Relaxed surfaces of Ca3Bi2 (P-3m1)

Miller indices refer to the conventional cell with roughly a = 5.0 Å, c = 7.9 Å. A slab's termination, or an adsorbate's site, needn't be the most stable one. Unless it was free, the lattice is the bulk crystal's, which may come from another functional.

A (0001) slab (4 Bi and 6 Ca atoms), relaxed in r2SCAN+rVV10:
10
Lattice="5.2056 0 0 -2.6028 4.5082 0 0 0 27.51" pbc="T T F"
Ca 0 3.005 7.759
Bi 2.603 1.503 8.446
Ca 0 0 10.094
Bi 0 3.005 11.687
Ca 2.603 1.503 12.531
Ca 0 3.005 14.979
Bi 2.603 1.503 15.823
Ca 0 0 17.416
Bi 0 3.005 19.064
Ca 2.603 1.503 19.751
